Relaxed crystal structures

LuFeCo (P4122), relaxed in r2SCAN:
{"group": "P4_122", "cell": {"a": 5.045, "c": 7.193}, "sites": [["Lu", "4c", 0.2509, 0.2509, 0.375], ["Fe", "4a", 0, 0.2511, 0], ["Co", "4b", 0.5, 0.2502, 0]]}
